Relaxed structures: Im-3m Na(110) on Pnma Fe3C(010)

6 cells of Na(110) on 3 of Fe3C(010), with [1-1-3] along [101]; the film is strained by −0.5% and −4.7% in the plane and +1.7% along its normal. The learned potential PET-MAD placed the film on the substrate, for up to three pairs of terminations. DFT then relaxed up to 6 Å on each side of the interface, with the rest of the substrate held and the rest of the film rigid, and the same atoms of each slab alone.

The interface (C24Fe72Na24), relaxed in r2SCAN+rVV10:
120
Lattice="4.5383 5.1679 0 -9.0766 5.1679 0 0 0 38.4" pbc="T T F"
Fe -1.529 2.386 7.635
C -4.255 3.231 7.635
C 0.283 3.231 7.635
Fe -5.278 4.97 7.635
Fe -0.74 4.97 7.635
Fe 3.798 4.97 7.635
C -7.091 5.815 7.635
C -2.552 5.815 7.635
C 1.986 5.815 7.635
Fe -6.068 7.554 7.635
Fe -1.529 7.554 7.635
C -4.255 8.399 7.635
Fe 0.738 1.679 8.865
Fe -3.007 4.263 8.865
Fe 1.532 4.263 8.865
Fe -3.801 6.847 8.865
Fe 0.738 6.847 8.865
Fe -3.007 9.431 8.865
Fe -1.532 0.905 9.665
Fe -5.276 3.489 9.665
Fe -0.738 3.489 9.665
Fe -6.07 6.073 9.665
Fe -1.532 6.073 9.665
Fe -5.276 8.657 9.665
C -0.283 1.937 10.895
Fe -3.009 2.782 10.895
Fe 1.529 2.782 10.895
C -6.524 4.521 10.895
C -1.986 4.521 10.895
C 2.552 4.521 10.895
Fe -8.337 5.366 10.895
Fe -3.798 5.366 10.895
Fe 0.74 5.366 10.895
C -4.822 7.105 10.895
C -0.283 7.105 10.895
Fe -3.009 7.95 10.895
Fe -1.532 0.905 12.125
Fe -5.276 3.489 12.125
Fe -0.738 3.489 12.125
Fe -6.07 6.073 12.125
Fe -1.532 6.073 12.125
Fe -5.276 8.657 12.125
Fe 0.738 1.679 12.925
Fe -3.007 4.263 12.925
Fe 1.532 4.263 12.925
Fe -3.801 6.847 12.925
Fe 0.738 6.847 12.925
Fe -3.007 9.431 12.925
Fe -1.529 2.386 14.155
C -4.255 3.231 14.155
C 0.283 3.231 14.155
Fe -5.278 4.97 14.155
Fe -0.74 4.97 14.155
Fe 3.798 4.97 14.155
C -7.091 5.815 14.155
C -2.552 5.815 14.155
C 1.986 5.815 14.155
Fe -6.068 7.554 14.155
Fe -1.529 7.554 14.155
C -4.255 8.399 14.155
Fe 0.74 1.678 15.368
Fe -3.014 4.27 15.381
Fe 1.522 4.261 15.38
Fe -3.795 6.84 15.382
Fe 0.738 6.842 15.382
Fe -3.007 9.43 15.373
Fe -1.544 0.893 16.183
Fe -5.266 3.488 16.193
Fe -0.738 3.478 16.193
Fe -6.066 6.072 16.189
Fe -1.533 6.07 16.196
Fe -5.27 8.648 16.175
C 2.531 4.489 17.348
C -4.774 7.095 17.339
C -0.297 1.921 17.364
Fe -3.015 2.78 17.427
Fe 1.504 2.76 17.429
C -6.54 4.524 17.355
C -1.995 4.513 17.362
Fe -8.333 5.362 17.408
C -0.267 7.094 17.363
Fe -2.996 7.947 17.438
Fe -3.769 5.368 17.482
Fe 0.75 5.354 17.473
Fe -1.498 0.867 18.637
Fe -5.3 3.502 18.638
Fe -6.019 6.118 18.638
Fe -5.285 8.652 18.613
Fe -0.77 3.501 18.652
Fe -1.466 6.066 18.674
Fe 0.675 1.651 19.391
Fe -2.985 4.211 19.427
Fe 1.6 4.156 19.412
Fe -7.538 4.311 19.373
Fe -3.729 6.881 19.434
Fe 0.789 6.858 19.389
Na -1.73 1.971 21.49
Na -0.341 4.795 21.491
Na -1.386 7.934 21.473
Na -4.998 9.403 21.519
Na -6.698 6.666 21.672
Na -3.762 5.29 22.068
Na 1.427 4.353 24.557
Na 0.214 1.109 24.72
Na -2.901 2.753 24.712
Na -5.931 4.463 24.831
Na -4.675 7.757 24.776
Na -1.66 6.009 24.866
Na -0.754 3.545 27.709
Na -3.779 5.268 27.709
Na 3.028 5.268 27.709
Na -6.804 6.99 27.709
Na 0.003 6.99 27.709
Na -3.023 8.713 27.709
Na 0.38 0.966 30.649
Na -2.646 2.689 30.649
Na -5.671 4.411 30.649
Na 1.136 4.411 30.649
Na -1.889 6.134 30.649
Na -4.915 7.857 30.649

The strained slab of Im-3m Na(110) alone (Na24), relaxed in r2SCAN+rVV10:
24
Lattice="4.5383 5.1679 0 -9.0766 5.1679 0 0 0 22.4" pbc="T T F"
Na -0.795 3.561 6.776
Na -3.82 5.284 6.776
Na 2.987 5.284 6.776
Na -6.846 7.006 6.776
Na -0.038 7.006 6.776
Na -3.064 8.729 6.776
Na 0.34 0.973 9.713
Na -2.685 2.696 9.713
Na -5.711 4.418 9.713
Na 1.097 4.418 9.713
Na -1.929 6.141 9.713
Na -4.954 7.864 9.713
Na -0.792 3.555 12.684
Na -3.818 5.278 12.684
Na 2.99 5.278 12.684
Na -6.843 7.001 12.684
Na -0.036 7.001 12.684
Na -3.061 8.723 12.684
Na 0.342 0.976 15.624
Na -2.684 2.699 15.624
Na -5.71 4.422 15.624
Na 1.098 4.422 15.624
Na -1.928 6.144 15.624
Na -4.953 7.867 15.624

The interface (C24Fe72Na24), relaxed in r2SCAN+rVV10:
120
Lattice="4.5383 5.1679 0 -9.0766 5.1679 0 0 0 38.4" pbc="T T F"
Fe -1.532 0.905 7.661
Fe -5.276 3.489 7.661
Fe -0.738 3.489 7.661
Fe -6.07 6.073 7.661
Fe -1.532 6.073 7.661
Fe -5.276 8.657 7.661
Fe 0.738 1.679 8.461
Fe -3.007 4.263 8.461
Fe 1.532 4.263 8.461
Fe -3.801 6.847 8.461
Fe 0.738 6.847 8.461
Fe -3.007 9.431 8.461
Fe -1.529 2.386 9.691
C -4.255 3.231 9.691
C 0.283 3.231 9.691
Fe -5.278 4.97 9.691
Fe -0.74 4.97 9.691
Fe 3.798 4.97 9.691
C -7.091 5.815 9.691
C -2.552 5.815 9.691
C 1.986 5.815 9.691
Fe -6.068 7.554 9.691
Fe -1.529 7.554 9.691
C -4.255 8.399 9.691
Fe 0.738 1.679 10.921
Fe -3.007 4.263 10.921
Fe 1.532 4.263 10.921
Fe -3.801 6.847 10.921
Fe 0.738 6.847 10.921
Fe -3.007 9.431 10.921
Fe -1.532 0.905 11.721
Fe -5.276 3.489 11.721
Fe -0.738 3.489 11.721
Fe -6.07 6.073 11.721
Fe -1.532 6.073 11.721
Fe -5.276 8.657 11.721
C -0.283 1.937 12.951
Fe -3.009 2.782 12.951
Fe 1.529 2.782 12.951
C -6.524 4.521 12.951
C -1.986 4.521 12.951
C 2.552 4.521 12.951
Fe -8.337 5.366 12.951
Fe -3.798 5.366 12.951
Fe 0.74 5.366 12.951
C -4.822 7.105 12.951
C -0.283 7.105 12.951
Fe -3.009 7.95 12.951
Fe -1.532 0.905 14.181
Fe -5.276 3.489 14.181
Fe -0.738 3.489 14.181
Fe -6.07 6.073 14.181
Fe -1.532 6.073 14.181
Fe -5.276 8.657 14.181
Fe 0.728 1.686 14.957
Fe -2.995 4.267 14.954
Fe 1.542 4.268 14.957
Fe -3.812 6.856 14.958
Fe 0.726 6.854 14.955
Fe -3 9.439 14.959
C -2.549 5.835 16.143
C 1.987 5.836 16.128
C -4.252 3.246 16.157
C 0.285 3.252 16.156
C -7.084 5.835 16.157
C -4.264 8.427 16.154
Fe -1.513 2.399 16.301
Fe -5.29 4.981 16.279
Fe -0.751 4.986 16.289
Fe 3.781 4.999 16.298
Fe -6.054 7.577 16.287
Fe -1.512 7.564 16.289
Fe 0.762 1.718 17.375
Fe -3.018 4.302 17.37
Fe 1.519 4.318 17.383
Fe -3.77 6.891 17.375
Fe 0.786 6.886 17.377
Fe -3.029 9.469 17.378
Fe -5.26 3.505 18.39
Fe -0.716 3.52 18.428
Fe -6.07 6.094 18.373
Fe -1.532 6.101 18.425
Fe -5.252 8.704 18.406
Fe -1.522 0.952 18.486
C -0.072 1.916 19.233
C -6.668 4.466 19.228
C -2.155 4.48 19.217
C -4.684 7.07 19.241
C -0.094 7.05 19.214
C 2.416 4.501 19.267
Fe -2.971 2.784 19.448
Fe 1.615 2.79 19.398
Fe 0.7 5.334 19.429
Fe -8.33 5.384 19.427
Fe -3.85 5.353 19.391
Fe -2.979 7.926 19.416
Na -5.214 3.009 21.443
Na -6.149 5.93 21.42
Na -4.898 8.749 21.501
Na -0.02 2.803 21.712
Na -2.132 5.29 21.669
Na 1.973 5.91 21.885
Na -7.489 5.374 24.647
Na -3.512 7.151 24.612
Na 2.469 3.6 24.8
Na -4.289 3.799 24.758
Na -0.44 5.489 24.838
Na -1.329 2.025 24.972
Na 0.604 2.843 27.735
Na -2.421 4.566 27.735
Na -5.447 6.288 27.735
Na 1.361 6.288 27.735
Na -1.665 8.011 27.735
Na -4.691 9.733 27.735
Na -1.288 1.986 30.675
Na -4.314 3.709 30.675
Na 2.494 3.709 30.675
Na -7.339 5.432 30.675
Na -0.532 5.432 30.675
Na -3.557 7.155 30.675

The interface (C24Fe72Na24), relaxed in r2SCAN+rVV10:
120
Lattice="4.5383 5.1679 0 -9.0766 5.1679 0 0 0 38.4" pbc="T T F"
Fe 0.738 1.679 7.465
Fe -3.007 4.263 7.465
Fe 1.532 4.263 7.465
Fe -3.801 6.847 7.465
Fe 0.738 6.847 7.465
Fe -3.007 9.431 7.465
Fe -1.529 2.386 8.695
C -4.255 3.231 8.695
C 0.283 3.231 8.695
Fe -5.278 4.97 8.695
Fe -0.74 4.97 8.695
Fe 3.798 4.97 8.695
C -7.091 5.815 8.695
C -2.552 5.815 8.695
C 1.986 5.815 8.695
Fe -6.068 7.554 8.695
Fe -1.529 7.554 8.695
C -4.255 8.399 8.695
Fe 0.738 1.679 9.925
Fe -3.007 4.263 9.925
Fe 1.532 4.263 9.925
Fe -3.801 6.847 9.925
Fe 0.738 6.847 9.925
Fe -3.007 9.431 9.925
Fe -1.532 0.905 10.724
Fe -5.276 3.489 10.724
Fe -0.738 3.489 10.724
Fe -6.07 6.073 10.724
Fe -1.532 6.073 10.724
Fe -5.276 8.657 10.724
C -0.283 1.937 11.955
Fe -3.009 2.782 11.955
Fe 1.529 2.782 11.955
C -6.524 4.521 11.955
C -1.986 4.521 11.955
C 2.552 4.521 11.955
Fe -8.337 5.366 11.955
Fe -3.798 5.366 11.955
Fe 0.74 5.366 11.955
C -4.822 7.105 11.955
C -0.283 7.105 11.955
Fe -3.009 7.95 11.955
Fe -1.532 0.905 13.185
Fe -5.276 3.489 13.185
Fe -0.738 3.489 13.185
Fe -6.07 6.073 13.185
Fe -1.532 6.073 13.185
Fe -5.276 8.657 13.185
Fe 0.738 1.679 13.984
Fe -3.007 4.263 13.984
Fe 1.532 4.263 13.984
Fe -3.801 6.847 13.984
Fe 0.738 6.847 13.984
Fe -3.007 9.431 13.984
Fe -1.521 2.392 15.191
C -4.251 3.23 15.215
C 0.291 3.232 15.213
Fe -5.28 4.959 15.201
Fe -0.736 4.971 15.189
Fe 3.793 4.97 15.186
C -7.091 5.81 15.218
C -2.542 5.818 15.205
C 1.988 5.83 15.212
Fe -6.071 7.55 15.195
Fe -1.518 7.554 15.203
C -4.27 8.398 15.206
Fe -3.017 4.271 16.45
Fe -3.794 6.846 16.426
Fe -3.017 9.41 16.437
Fe 0.752 1.696 16.459
Fe 1.536 4.287 16.456
Fe 0.748 6.862 16.46
Fe -1.541 0.939 17.197
Fe -5.268 3.494 17.245
Fe -0.702 3.519 17.201
Fe -6.112 6.058 17.19
Fe -1.549 6.076 17.199
Fe -5.276 8.665 17.208
C -4.759 6.991 18.323
C -0.178 1.923 18.408
C -6.657 4.435 18.409
C -2.058 4.467 18.41
C -0.217 7.026 18.433
C 2.598 4.541 18.498
Fe -8.439 5.249 18.537
Fe -3.038 2.773 18.64
Fe 1.533 2.805 18.625
Fe -3.808 5.306 18.617
Fe 0.808 5.35 18.641
Fe -3.038 7.884 18.575
Fe -1.479 1.042 19.522
Fe -0.678 3.54 19.529
Fe -6.066 5.897 19.513
Fe -1.587 6.02 19.535
Fe -5.306 3.358 19.59
Fe -5.329 8.343 19.568
Na 0.785 1.491 21.463
Na 1.819 4.437 21.525
Na -3.081 8.77 21.483
Na -4.344 5.679 21.747
Na -2.42 3.074 21.765
Na -0.703 6.454 22.219
Na -5.886 7.548 24.571
Na -0.657 0.59 24.706
Na -6.576 4.12 24.842
Na 0.11 4.023 24.878
Na -2.871 5.833 25.043
Na -3.593 2.368 25.105
Na 1.294 1.502 27.838
Na -1.731 3.225 27.838
Na -4.757 4.947 27.838
Na 2.051 4.947 27.838
Na -0.975 6.67 27.838
Na -4 8.393 27.838
Na -0.598 0.646 30.778
Na -3.623 2.368 30.778
Na -6.649 4.091 30.778
Na 0.159 4.091 30.778
Na -2.867 5.814 30.778
Na -5.892 7.536 30.778
